Relaxed structures: TiTl on amorphous ZrO2

The learned potential PET-MAD made the oxide and the electrode by melting and quenching. DFT then relaxed the atoms toward forces of 0.1 eV/Å.

A periodic stack of oxide and electrode (O84Ti26Tl26Zr42), relaxed in r2SCAN:
178
Lattice="10.5 0 0 0 10.5 0 0 0 26.4748" pbc="T T T"
Zr 3.221 2.934 0.093
Zr 0.947 6.349 0.32
Zr 9.289 9.698 0.624
Zr 9.911 2.69 0.788
O 7.962 8.003 0.751
Zr 6.65 1.416 0.961
O 0.361 4.567 1.059
O 3.295 0.759 1.246
O 5.082 3.05 1.178
O 0.109 8.099 1.235
O 0.126 0.728 1.276
O 4.872 8.481 1.287
O 7.841 3.156 1.386
O 7.553 10.226 1.712
Zr 6.553 4.758 1.797
O 4.688 5.939 1.824
O 2.465 3.074 2.011
O 1.984 6.361 2.211
O 2.438 9.058 2.336
Zr 6.861 8.331 2.378
Zr 1.74 0.467 2.562
O 7.447 6.293 2.746
O 10.247 2.848 2.904
Zr 3.747 7.509 2.855
O 5.805 1.293 2.964
Zr 1.159 4.439 3.088
Zr 4.221 2.763 3.231
Zr 0.735 7.88 3.264
O 10.297 6.02 3.433
O 5.757 4.152 3.636
O 8.392 8.477 3.729
O 0.371 9.883 3.717
O 5.392 8.009 3.914
O 8.449 0.9 4.103
O 2.802 1.327 4.078
O 2.992 4.305 4.162
Zr 8.606 6.492 4.503
O 2.413 7.613 4.526
Zr 9.34 2.699 4.803
O 8.328 4.514 4.762
Zr 6.543 0.919 4.869
O 0.611 3.885 5.093
Zr 9.38 9.847 5.21
O 4.896 2.353 5.279
O 10.3 7.812 5.317
O 4.973 10.111 5.421
Zr 6.289 4.279 5.629
O 6.811 6.483 5.609
O 7.393 2.501 5.784
Zr 3.543 0.873 6.014
O 10.155 1.204 5.986
O 7.421 9.678 5.968
Zr 2.391 4.123 6.101
Zr 5.821 8.278 6.095
O 2.17 9.943 6.418
O 4.478 4.802 6.522
Zr 1.748 7.908 6.476
O 2.056 5.919 6.899
O 2.22 2.235 6.971
O 3.983 7.864 7.088
Ti 0.824 0.51 7.307
Ti 3.852 6.011 7.949
Tl 9.952 8.81 8.384
Tl 7.76 4.073 8.491
Tl 4.949 0.855 8.772
Tl 6.653 6.754 8.846
Ti 2.065 2.178 9.001
Tl 0.178 4.461 9.01
Ti 4.387 8.564 9.114
Ti 7.26 9.573 9.1
Tl 9.52 1.299 9.518
Tl 4.706 3.725 9.685
Tl 1.825 7.1 9.947
Tl 1.748 10.076 10.324
Ti 7.007 2.055 10.448
Ti 9.27 7.099 10.423
Ti 4.441 6.251 10.867
Ti 2.259 4.176 11.111
Ti 7.14 5.005 11.433
Ti 6.636 7.883 11.404
Ti 3.468 1.579 11.472
Ti 5.979 0.028 11.559
Ti 8.711 9.669 11.603
Ti 0.738 2.072 11.707
Tl 9.957 4.65 12.051
Ti 4.042 8.728 12.143
Ti 5.265 3.37 12.53
Ti 0.722 7.984 12.513
Ti 7.693 1.526 13.064
Ti 8.521 6.971 13.062
Tl 2.859 6.008 13.434
Ti 5.761 6.214 13.408
Ti 2.604 2.94 13.665
Tl 1.984 10.499 13.66
Ti 6.84 9.263 13.766
Ti 4.898 0.976 13.9
Ti 7.563 4.074 14.183
Tl 10.257 2.563 14.416
Tl 9.635 9.597 14.544
Tl 0.148 6.124 14.835
Tl 4.351 8.69 15.101
Tl 4.854 3.514 15.392
Tl 7.448 6.569 15.857
Tl 7.276 1.57 15.955
Tl 1.696 8.22 16.554
Tl 3.405 0.935 16.731
Tl 1.974 4.195 16.827
Tl 4.491 6.22 16.885
Tl 9.45 4.225 16.99
Tl 6.694 9.3 17.245
Ti 6.687 4.171 17.356
Tl 9.869 10.164 17.561
O 6.424 3.915 19.244
O 4.551 6.496 19.558
O 3.191 2.648 20.138
O 8.29 5.991 20.08
O 0.9 7.808 20.1
O 5.272 1.24 20.269
O 1.786 5.437 20.401
Zr 6.366 6.89 20.355
O 6.713 8.86 20.402
O 7.937 1.902 20.49
Zr 10.284 6.163 20.51
O 10.191 4.022 20.616
Zr 4.995 3.41 20.66
Zr 0.579 9.737 20.721
Zr 8.151 3.812 20.76
Zr 3.049 7.122 20.773
O 2.88 9.248 20.77
O 1.364 1.055 20.87
Zr 6.939 0.283 21.098
Zr 3.465 0.643 21.063
Zr 1.676 3.542 21.18
O 9.137 9.84 21.236
O 6.376 4.963 21.599
O 4.983 7.364 21.821
O 3.558 4.419 21.957
O 5.677 2.682 22.43
O 10.008 6.358 22.41
O 5.247 10.393 22.507
O 8.529 3.586 22.829
O 2.628 6.94 22.762
O 0.682 9.207 22.824
O 3.04 1.401 22.886
O 7.628 0.572 23.129
O 1.185 3.884 23.18
Zr 9.118 9.633 23.271
O 7.489 8.31 23.417
Zr 5.423 8.476 23.366
Zr 6.111 4.459 23.631
Zr 2.868 5.016 23.844
O 10.099 0.929 23.892
Zr 9.806 5.113 24.017
Zr 5.014 1.476 24.052
O 7.715 5.626 24.081
O 4.773 5.928 24.204
Zr 1.895 8.21 24.189
O 3.69 9.179 24.219
Zr 8.462 2.131 24.29
Zr 1.559 1.153 24.398
O 4.142 3.414 24.506
O 1.229 6.201 24.677
O 6.577 2.724 24.842
O 9.24 8.969 25.229
O 3.451 1.203 25.345
O 9.508 3.515 25.334
Zr 7.769 7.265 25.357
O 5.754 7.993 25.352
O 1.596 9.94 25.428
O 9.572 6.275 25.718
O 1.302 2.437 25.926
O 5.623 0.39 25.954
O 2.996 5.008 26.129
O 2.79 7.704 26.156
O 8.529 1.176 26.277
Zr 4.602 6.526 26.325
Zr 3.722 9.784 26.408
O 6.508 5.693 26.457

A periodic stack of oxide and electrode (O84Ti26Tl26Zr42), relaxed in r2SCAN:
178
Lattice="10.5 0 0 0 10.5 0 0 0 26.2842" pbc="T T T"
Zr 3.496 10.469 0.027
Zr 6.687 0.872 0.067
Zr 1.749 3.382 0.31
Zr 6.537 5.585 0.604
O 2.525 1.546 0.765
Zr 8.896 3.001 0.955
O 0.003 1.873 1.214
O 2.988 6.601 1.199
O 0.105 4.411 1.33
O 4.957 0.834 1.38
Zr 8.78 8.594 1.375
Zr 1.553 8.159 1.464
O 7.122 2.23 1.631
O 10.259 6.878 1.762
O 2.981 3.808 2.015
O 8.076 4.768 1.981
O 2.973 9.638 2.008
O 0.098 9.402 2.182
O 8.272 10.466 2.176
O 5.469 5.208 2.349
Zr 3.587 1.913 2.538
O 7.623 7.699 2.716
Zr 10.281 0.752 2.911
Zr 3.414 5.703 2.993
Zr 10.185 5.411 3.199
O 1.672 1.488 3.426
O 5.334 2.692 3.437
O 2.157 7.564 3.441
Zr 6.96 0.9 3.453
O 8.869 2.059 3.585
Zr 6.866 4.264 3.561
O 5.672 9.688 3.633
Zr 3.709 9.114 3.844
O 1.518 5.093 3.968
O 4.65 7.248 4.036
O 3.853 0.897 4.464
O 8.89 4.496 4.483
O 9.963 6.972 4.492
Zr 6.77 8.123 4.48
O 3.932 4.445 4.784
O 7.816 9.96 4.815
O 6.738 5.841 4.854
O 10.455 0.268 4.985
O 6.937 2.324 5.124
O 2.393 9.407 5.329
Zr 1.879 0.983 5.38
Zr 4.835 2.671 5.517
Zr 1.25 7.467 5.482
O 0.553 2.82 5.707
Zr 9.016 2.525 5.766
Zr 1.913 4.338 5.997
Zr 4.895 6.016 6.086
Zr 8.867 5.903 6.159
O 2.848 6.362 6.179
O 2.96 2.501 6.316
O 8.063 7.84 6.293
O 5.564 7.904 6.387
Zr 9.162 9.721 6.387
O 0.367 5.626 6.501
O 0.244 8.565 6.712
O 5.499 4.097 6.817
O 8.347 4.053 6.982
O 8.906 1.089 7.061
Ti 6.764 7.578 7.853
Ti 6.859 4.615 8.078
Tl 6.081 0.232 8.203
Tl 2.927 1.012 9.007
Tl 3.01 4.646 9.039
Tl 8.854 9.23 9.459
Tl 8.533 6.189 9.786
Tl 4.586 8.447 9.984
Tl 1.168 9.138 10.023
Tl 5.502 2.891 10.09
Ti 5.51 5.812 10.391
Tl 0.194 1.636 10.608
Ti 8.398 3.492 10.677
Ti 2.707 6.629 11.122
Tl 7.392 0.807 11.253
Ti 7.13 8.244 11.562
Tl 4.316 0.433 11.821
Tl 0.623 4.62 11.861
Ti 10.228 7.387 12.237
Tl 3.997 4.348 12.545
Ti 2.284 8.958 12.589
Tl 7.537 5.415 12.718
Ti 9.276 9.897 12.718
Ti 4.831 7.278 12.762
Ti 9.066 2.705 13.203
Ti 6.256 2.459 13.404
Tl 0.999 0.944 13.706
Ti 2.142 6.49 13.861
Ti 6.329 9.863 13.858
Ti 8.133 7.963 14.202
Ti 10.091 5.532 14.433
Ti 3.8 1.185 14.535
Ti 1.882 3.601 14.511
Ti 0.323 8.497 14.632
Ti 8.683 0.25 15.177
Ti 4.781 3.792 15.211
Ti 7.6 3.888 15.279
Tl 3.402 8.814 15.261
Tl 5.855 6.578 15.375
Tl 10.073 2.842 15.957
Tl 6.167 1.357 16.237
Tl 2.927 5.537 16.487
Tl 9.125 7.114 16.706
Tl 0.977 0.08 16.842
Ti 6.878 9.042 17.062
Tl 2.886 2.45 17.162
Ti 0.395 5.124 17.422
Ti 1.474 7.804 17.634
Ti 3.881 10.362 17.627
Tl 6.549 4.86 17.978
Tl 4.524 7.47 18.034
Tl 8.722 1.234 18.415
O 7.549 8.973 18.856
O 0.466 4.764 19.249
O 3.945 10.112 19.465
O 1.084 8.076 19.625
Zr 9.356 8.176 19.625
O 5.333 2.487 19.922
Zr 2.095 6.013 20.025
O 8.199 3.48 20.201
O 3.276 4.491 20.193
Zr 5.869 9.48 20.158
Zr 3.583 2.632 20.781
O 9.104 6.551 20.792
O 9.45 9.694 20.829
Zr 9.905 4.189 20.917
Zr 2.575 9.337 20.927
O 6.952 0.415 21.012
O 2.293 1.02 21.139
O 6.182 7.729 21.093
O 3.311 7.31 21.208
Zr 6.695 2.803 21.306
O 1.023 5.419 21.773
O 4.383 9.708 21.832
O 0.097 2.68 21.999
O 5.712 4.478 22.243
Zr 5.044 6.625 22.311
Zr 8.498 10.425 22.446
O 4.936 1.976 22.459
O 1.484 9.616 22.647
O 2.75 3.204 22.72
O 7.864 1.926 22.816
O 8.861 4.511 22.752
Zr 8.674 6.547 22.765
Zr 1.471 1.348 22.989
O 9.222 8.517 23.254
Zr 4.976 0.183 23.461
O 6.847 9.765 23.522
O 10.081 0.745 23.627
Zr 1.764 4.872 23.585
O 6.886 6.729 23.555
O 3.805 5.452 23.786
O 2.032 7.102 23.802
O 4.68 7.908 23.91
Zr 9.26 2.815 23.975
Zr 4.776 3.502 24.063
O 10.209 6.35 24.105
Zr 0.605 8.398 24.108
O 3.061 0.594 24.333
O 0.777 3.079 24.561
O 5.635 1.758 24.893
Zr 6.576 8.224 24.965
Zr 3.449 6.88 25.331
O 3.276 3.53 25.363
O 5.982 4.42 25.488
O 5.237 9.854 25.511
O 8.366 1.829 25.628
O 8.953 4.289 25.587
O 1.557 5.434 25.682
O 2.482 8.701 25.872
Zr 10.035 5.946 26.13
O 0.003 8.185 26.074
O 8.047 6.925 26.235
O 7.665 9.51 26.178
O 5.356 7.105 26.267

A periodic stack of oxide and electrode (O84Ti26Tl26Zr42), relaxed in r2SCAN:
178
Lattice="10.5 0 0 0 10.5 0 0 0 25.9765" pbc="T T T"
O 5.243 2.719 0.025
O 2.681 2.399 0.059
Zr 7.324 9.781 0.126
Zr 3.675 4.332 0.153
O 5.377 5.643 0.198
Zr 7.355 2.465 0.406
O 9.276 3.459 0.374
O 1.431 8.44 0.439
O 9.351 9.098 0.83
O 0.615 1.043 0.858
O 2.62 5.87 0.983
O 8.391 0.868 1.115
O 5.858 0.567 1.236
O 7.693 6.303 1.204
O 3.145 0.123 1.378
O 10.42 6.134 1.577
O 1.042 3.625 1.712
Zr 5.699 7.022 1.674
O 4.325 8.444 1.855
O 6.97 8.703 2.007
Zr 2.246 1.934 2.208
O 7.174 3.431 2.197
O 3.741 3.754 2.263
Zr 2.156 8.949 2.281
Zr 9.473 4.173 2.353
Zr 8.98 7.496 2.394
Zr 9.807 0.319 2.479
Zr 2.043 5.176 2.921
Zr 5.204 10.043 2.986
O 0.014 8.824 3.102
O 1.405 0.301 3.197
O 9.768 2.345 3.289
Zr 5.51 2.867 3.275
O 2.117 7.18 3.272
O 4.021 1.315 3.382
O 8.592 5.647 3.452
O 5.679 6.462 3.549
O 6.453 1.15 3.825
O 0.299 4.713 4.061
O 3.469 9.323 4.118
O 2.007 2.622 4.239
O 8.935 0.072 4.336
O 8.599 7.766 4.603
O 3.03 5.332 4.718
O 6.115 9.267 4.729
Zr 2.636 0.557 5.024
O 5.522 3.703 5.006
Zr 0.122 2.773 5.22
Zr 6.348 7.274 5.192
Zr 9.416 5.871 5.317
Zr 2.791 7.435 5.256
Zr 10.117 9.153 5.378
Zr 7.29 0.307 5.506
O 0.579 7.158 5.657
O 0.647 0.79 5.77
O 8.946 3.886 5.809
Zr 3.406 3.772 6.062
O 3.592 1.732 6.247
O 7.431 5.904 6.17
O 4.611 7.212 6.242
O 1.908 9.234 6.227
O 1.329 3.791 6.537
O 7.058 1.915 6.594
Zr 6.903 3.886 6.639
O 8.462 9.53 6.7
O 4.955 4.592 7.324
Ti 1.094 0.056 7.629
Ti 1.123 7.702 7.611
Ti 3.754 6.314 7.958
Ti 1.545 4.573 8.261
Ti 9.419 9.329 8.32
Tl 5.019 10.089 8.268
Tl 9.785 2.177 8.44
Tl 9.556 6.366 8.932
Ti 4.361 4.102 9.134
Tl 2.247 1.947 9.623
Tl 7.443 3.703 9.731
Tl 2.379 9.022 9.825
Tl 7.377 8.548 10.235
Ti 1.745 6.25 10.3
Tl 5.222 1.794 10.618
Ti 10.393 4.107 10.586
Tl 9.781 0.346 10.808
Tl 4.816 6.325 10.787
Ti 4.771 9.327 11.403
Ti 2.868 4.132 11.606
Tl 8.338 5.907 11.758
Ti 0.123 8.185 11.855
Ti 8.376 2.975 12.496
Ti 2.072 10.336 12.499
Ti 2.857 7.631 12.57
Tl 6.926 0.236 12.719
Tl 0.81 2.472 12.69
Ti 0.744 5.558 12.801
Ti 6.196 7.694 12.924
Ti 5.878 4.525 12.996
Tl 4.11 2 13.466
Ti 9.802 0.128 13.657
Tl 8.924 7.846 14.145
Ti 4.115 9.458 14.2
Tl 3.394 5.362 14.323
Ti 8.108 4.947 14.495
Ti 1.33 8.783 14.595
Ti 6.845 2.313 14.722
Ti 1.744 0.986 15.021
Ti 5.943 6.599 15.22
Tl 9.732 2.767 15.321
Tl 0.436 5.95 15.631
Tl 6.867 9.557 15.802
Tl 4.433 1.052 16.475
Tl 5.634 4.188 16.54
Tl 10.016 10.308 16.549
Tl 3.636 7.699 16.567
Tl 8.114 6.803 17.136
Ti 2.186 9.909 17.405
Tl 1.566 2.799 17.633
Ti 0.379 7.86 17.814
Tl 7.673 1.799 18.042
O 1.286 6.562 18.874
O 3.852 4.923 19.228
O 2.496 10.313 19.283
O 4.893 1.721 19.482
O 6.744 4.09 19.631
O 9.94 8.451 19.59
O 6.609 9.791 19.553
Zr 4.602 10.245 19.603
Zr 3.205 6.705 19.726
Zr 0.58 10.219 20.064
Zr 4.837 3.525 20.246
O 0.549 1.756 20.261
O 4.544 8.111 20.329
O 9.512 4.819 20.356
Zr 7.967 8.743 20.436
Zr 0.145 6.579 20.576
O 6.939 6.807 20.556
Zr 7.615 4.937 21.104
O 1.777 7.684 21.214
Zr 0.109 3.318 21.313
O 1.268 5.049 21.45
O 9.078 10.301 21.398
O 4.078 0.115 21.621
O 3.92 5.871 21.717
O 3.477 3.001 21.767
O 9.209 7.287 21.799
O 1.437 10.226 21.918
O 6.012 4.026 22.023
Zr 5.458 7.117 22.019
O 8.894 2.932 22.235
O 6.592 1.302 22.355
O 6.922 8.862 22.354
Zr 2.598 1.262 22.604
Zr 8.534 1.021 22.961
Zr 2.586 4.747 23
O 1.299 2.893 23.058
O 4.278 8.391 23.089
Zr 2.204 8.522 23.054
Zr 5.465 10.165 23.075
O 7.073 6.241 23.192
Zr 5.754 2.893 23.647
Zr 8.7 7.859 23.655
O 4.306 1.372 23.838
O 2.237 6.637 23.916
O 4.191 4.23 24.128
O 0.32 8.308 24.068
O 8.759 9.809 24.339
O 2.219 10.337 24.318
O 10.163 1.355 24.391
O 7.121 1.192 24.731
O 7.211 3.825 24.721
O 9.405 6.267 24.829
O 1.547 4.558 25.02
O 5.368 9.782 25.068
O 7.218 7.898 25.174
Zr 7.354 5.772 25.26
Zr 0.211 9.999 25.332
Zr 0.582 2.788 25.547
Zr 0.913 6.569 25.636
Zr 4.264 0.814 25.875

A periodic stack of oxide and electrode (O84Ti26Tl26Zr42), relaxed in r2SCAN:
178
Lattice="10.5 0 0 0 10.5 0 0 0 25.6157" pbc="T T T"
O 5.715 3.924 0.043
Zr 3.111 9.43 0.008
Zr 7.398 5.275 0.095
Zr 6.823 8.697 0.066
O 8.295 3.14 0.226
O 7.648 0.045 0.264
Zr 6.482 1.974 0.353
Zr 3.897 5.804 0.5
O 10.029 1.347 1.082
O 8.047 7.251 1.144
O 0.23 3.837 1.335
O 3.477 7.775 1.266
O 10.148 9.098 1.348
O 2.287 0.029 1.433
O 4.862 1.583 1.544
O 3.058 4.234 1.797
O 0.144 6.622 1.925
O 5.771 9.021 1.92
O 7.735 4.657 2.108
O 5.188 6.062 2.174
O 7.311 1.83 2.3
Zr 9.028 2.95 2.315
Zr 0.635 0.215 2.5
Zr 1.255 5.043 2.647
Zr 3.654 2.477 2.843
Zr 9.183 7.802 2.895
Zr 6.46 0.108 3.091
Zr 4.453 7.827 3.127
O 8.24 9.613 3.276
O 1.897 1.648 3.5
Zr 6.428 5.17 3.546
O 2.578 6.565 3.612
O 9.849 1.519 3.652
O 10.104 4.116 3.777
O 4.931 3.724 3.969
O 7.763 6.699 4.074
O 0.238 9.332 4.058
O 4.808 1.126 4.17
O 3.154 9.013 4.343
O 2.188 4.061 4.402
O 5.745 9.068 4.451
O 10.335 6.743 4.557
O 5.168 6.442 4.803
O 7.329 1.023 4.894
O 7.469 3.965 4.924
Zr 1.583 7.823 4.883
Zr 0.636 2.624 5.005
Zr 9.058 0.015 5.143
Zr 5.901 2.44 5.456
Zr 3.573 5.15 5.451
Zr 9.074 5.323 5.477
Zr 6.744 7.708 5.939
Zr 4.431 9.985 5.852
O 8.301 8.922 6.038
O 10.31 1.2 6.146
O 2.607 6.821 6.32
O 0.032 4.181 6.393
O 4.688 3.784 6.596
O 5.244 1.056 6.736
O 7.76 6.152 6.685
O 5.219 8.561 6.94
Tl 2.409 1.518 7.331
Ti 0.923 4.53 8.093
Ti 3.69 3.969 8.243
Ti 2.904 6.474 8.205
Tl 7.619 0.646 8.409
Tl 9.826 7.092 8.476
Tl 1.823 9.218 8.641
Tl 9.056 3.305 9.324
Tl 3.925 1.177 9.94
Tl 7.518 8.632 10.029
Tl 5.487 5.34 10.113
Tl 10.343 0.331 10.359
Tl 1.466 2.956 10.559
Tl 4.32 8.22 10.601
Tl 1.495 6.496 10.832
Tl 6.72 2.287 10.927
Tl 8.711 5.842 11.128
Ti 2.385 10.12 11.968
Ti 10.092 8.549 12.065
Ti 4.191 2.891 12.287
Ti 5.225 10.476 12.291
Ti 8.158 0.022 12.437
Ti 8.999 3.21 12.846
Ti 6.632 4.637 12.882
Tl 4.071 5.885 12.877
Ti 6.862 8.014 12.873
Ti 0.475 1.155 13.071
Tl 1.714 3.768 13.554
Ti 6.381 2.067 13.707
Ti 1.21 6.754 13.679
Ti 4.077 8.542 13.967
Ti 3.541 1.004 14.168
Tl 8.851 6.081 14.204
Ti 9.077 8.872 14.526
Tl 1.383 9.42 14.564
Ti 6.292 9.836 14.791
Tl 8.729 1.323 15.048
Tl 4.712 3.526 15.409
Ti 6.262 6.875 15.379
Ti 7.528 3.992 15.749
Tl 3.386 6.321 15.895
Tl 0.423 4.788 16.018
Tl 1.394 1.817 16.107
Tl 3.828 10.382 16.74
Tl 0.962 7.73 16.921
Ti 6.744 1.627 17.143
Tl 7.827 8.675 17.076
Ti 10.044 10.321 17.109
Ti 9.424 2.836 17.54
Ti 5.637 5.276 17.645
Ti 8.722 5.675 17.734
Ti 5.201 8.259 17.677
O 4.894 6.774 18.919
O 7.202 5.539 19.027
O 10.437 10.085 18.964
O 6.143 1.651 19.055
O 0.047 2.72 19.105
O 2.538 1.007 19.346
O 4.929 4.11 19.312
O 9.912 6.33 19.353
Zr 7.345 0.03 19.575
Zr 7.132 3.487 19.579
O 2.266 4.611 19.618
O 5.655 9.107 19.642
Zr 10.46 8.238 19.85
Zr 0.194 4.519 20.017
Zr 6.81 7.252 20.119
Zr 3.657 9.849 20.091
Zr 0.589 1.097 20.206
Zr 3.522 2.699 20.166
O 2.016 8.648 20.343
O 8.287 8.766 20.322
Zr 3.793 5.707 20.356
O 8.875 1.184 20.594
O 8.709 4.069 20.937
O 4.15 1.049 21.296
O 1.667 2.619 21.255
O 5.5 6.396 21.458
O 6.433 3.007 21.613
O 3.893 4.054 21.737
O 6.836 0.06 21.77
O 10.328 8.589 21.834
O 1.27 0.201 21.924
O 2.879 6.673 21.948
O 8.042 6.878 21.903
O 0.393 5.14 21.977
O 4.182 9.008 22.015
Zr 8.039 1.874 22.338
Zr 8.33 8.981 22.507
Zr 8.912 5.204 22.665
Zr 1.841 8.716 22.685
Zr 5.066 0.191 23.108
Zr 2.11 1.725 23.121
Zr 4.896 7.263 23.222
O 8.946 0.246 23.349
O 9.26 3.143 23.339
Zr 5.34 3.669 23.275
Zr 1.977 5.502 23.434
O 6.433 8.688 23.498
O 0.731 7.049 23.595
O 4.069 2.103 23.716
O 7.052 4.881 23.651
O 2.933 10.369 23.726
O 6.524 1.776 23.886
O 1.536 3.595 24.028
O 4.08 5.309 24.025
O 3.248 7.828 24.205
O 0.605 1.297 24.452
O 8.86 8.44 24.563
O 9.359 5.516 24.837
O 1.005 9.115 24.84
Zr 10.341 3.064 25.088
O 5.036 9.995 25.12
O 5.795 6.812 25.23
Zr 9.764 10.336 25.206
Zr 0.004 7.264 25.516
O 1.883 5.925 25.599

A periodic stack of oxide and electrode (O84Ti26Tl26Zr42), relaxed in r2SCAN:
178
Lattice="10.5 0 0 0 10.5 0 0 0 26.8816" pbc="T T T"
Zr 1.851 3.208 0.194
Zr 1.792 8.502 0.152
Zr 9.276 0.793 0.266
Zr 7.028 3.416 0.643
Zr 9.472 6.188 0.602
O 2.982 4.767 0.744
O 3.169 9.874 0.806
O 0.476 9.981 0.848
O 0.313 2.03 1.042
O 5.74 10.116 1.115
O 0.463 4.571 1.193
O 0.626 7.175 1.186
O 5.915 7.514 1.179
O 3.206 7.281 1.279
O 2.987 1.895 1.383
O 5.613 4.811 1.661
O 8.331 4.819 1.655
O 8.239 2.08 1.825
O 5.631 2.201 1.795
O 8.437 10.061 1.906
Zr 1.624 0.583 2.176
O 8.677 7.311 2.17
Zr 4.425 8.793 2.165
Zr 1.941 5.792 2.26
Zr 6.816 0.646 2.682
Zr 9.889 3.235 2.679
Zr 6.895 6.345 2.676
O 2.722 9.659 3.218
O 0.938 2.134 3.401
Zr 5.034 3.548 3.446
O 3.442 4.939 3.4
Zr 9.068 8.83 3.528
O 0.285 4.972 3.618
O 5.112 7.287 3.614
O 5.286 9.962 3.694
O 0.264 10.12 3.847
O 6.686 4.777 3.996
O 2.163 7.082 3.953
O 6.228 1.916 4.295
O 7.537 7.58 4.35
O 3.598 2.28 4.441
O 9.054 2.381 4.443
O 7.777 10.156 4.401
Zr 1.757 8.935 4.847
Zr 3.854 6.332 5.026
O 10.401 7.818 4.974
Zr 6.007 8.624 5.243
Zr 0.272 1.435 5.313
Zr 0.245 5.837 5.382
Zr 4.176 0.651 5.481
O 4.714 4.463 5.484
O 3.842 8.643 5.514
O 2.109 0.284 5.754
Zr 7.622 1.334 5.793
O 8.993 5.275 5.998
O 2.218 5.472 6.022
O 1.022 3.06 6.099
Zr 6.989 4.983 6.099
Zr 2.954 3.493 6.167
O 5.677 6.736 6.328
O 6.002 10.426 6.281
O 9.349 0.754 6.52
O 6.942 3.024 6.827
O 4.248 2.026 6.997
Ti 5.503 3.165 8.097
Ti 5.424 6.062 8.32
Tl 2.996 7.822 8.732
Tl 2.922 4.638 8.912
Tl 8.268 5.511 9.027
Tl 0.253 8.888 9.501
Tl 6.362 8.265 9.81
Ti 0.574 5.695 10.064
Ti 0.766 2.98 10.316
Tl 6.55 1.724 10.384
Tl 4.284 10.044 10.896
Ti 1.548 0.428 10.999
Tl 3.566 2.727 11.071
Tl 6.197 4.987 11.215
Ti 3.445 6.287 11.34
Tl 8.617 7.431 11.637
Tl 9.296 1.539 11.757
Ti 9.162 4.542 11.807
Ti 1.186 7.552 11.927
Ti 7.171 10.004 12.397
Tl 1.415 4.647 12.659
Ti 10.229 9.466 12.893
Ti 1.275 1.759 13.244
Tl 5.202 7.79 13.22
Ti 4.423 4.516 13.392
Ti 6.951 2.367 13.455
Ti 4.076 1.633 13.593
Tl 2.581 9.613 13.579
Ti 10.012 6.363 13.973
Ti 7.423 5.052 14.122
Ti 2.49 6.736 14.205
Ti 9.641 3.444 14.32
Ti 8.844 0.43 14.477
Tl 7.841 8.102 14.735
Ti 6.096 0.214 15.087
Ti 2.462 3.536 15.116
Ti 5.22 2.924 15.549
Tl 0.468 8.771 15.704
Ti 3.046 0.861 15.924
Ti 7.836 2.285 16.036
Tl 4.728 5.749 15.96
Tl 0.291 1.833 16.298
Tl 4.023 8.665 16.345
Tl 8.886 4.944 16.75
Tl 1.272 5.646 16.745
Tl 8.001 9.888 17.4
Tl 5.394 0.856 17.927
Tl 2.97 3.137 17.891
Tl 6.77 6.977 17.879
Ti 1.958 7.925 18.225
Ti 9.834 7.413 18.305
Tl 0.323 10.262 18.436
O 2.616 7.846 20.087
O 2.274 0.797 20.217
O 9.855 7.052 20.166
O 6.813 1.667 20.486
Zr 1.779 2.695 20.566
O 1.646 4.889 20.635
O 10.241 3.035 20.73
O 8.209 4.654 20.795
O 4.628 5.351 20.88
O 6.577 7.432 20.975
Zr 2.818 9.664 21.144
O 4.829 10.191 21.1
Zr 8.235 2.649 21.314
Zr 10.188 5.23 21.251
Zr 6.48 5.542 21.534
Zr 2.981 6.211 21.468
O 3.365 2.704 21.797
Zr 9.789 8.356 21.849
Zr 5.263 1.647 21.892
O 8.152 9.498 21.906
O 0.833 9.686 21.861
Zr 6.129 8.944 22.122
O 6.474 3.395 22.313
O 0.968 6.874 22.428
O 4.056 7.941 22.6
O 8.842 6.67 22.711
O 6.357 0.379 23.086
O 8.792 1.753 23.092
O 10.425 4.476 23.086
O 2.99 10.264 23.143
O 2.717 5.09 23.227
O 1.179 2.038 23.348
O 6.21 5.777 23.508
Zr 0.994 0.063 23.78
O 4.75 2.35 23.798
O 9.843 9.184 23.84
Zr 2.893 3.116 23.884
Zr 8.193 10.39 23.962
Zr 1.084 5.885 24.226
O 6.948 8.492 24.154
O 8.131 4.222 24.265
Zr 6.042 3.808 24.441
Zr 9.77 3.008 24.494
Zr 7.963 6.364 24.5
Zr 3.643 8.705 24.49
O 10.085 0.925 25.191
O 1.202 3.906 25.244
O 4.244 4.51 25.255
O 1.919 9.6 25.301
O 2.251 7.179 25.368
O 9.909 5.967 25.459
O 4.833 10.043 25.513
O 2.958 2.008 25.739
O 4.912 7.473 25.67
O 7.787 10.34 26
O 5.955 2.378 26.114
O 6.607 5.041 26.169
O 8.733 2.749 26.332
O 8.038 7.372 26.35
Zr 6.462 8.741 26.352
Zr 4.464 1.115 26.834
Zr 4.66 5.763 26.799
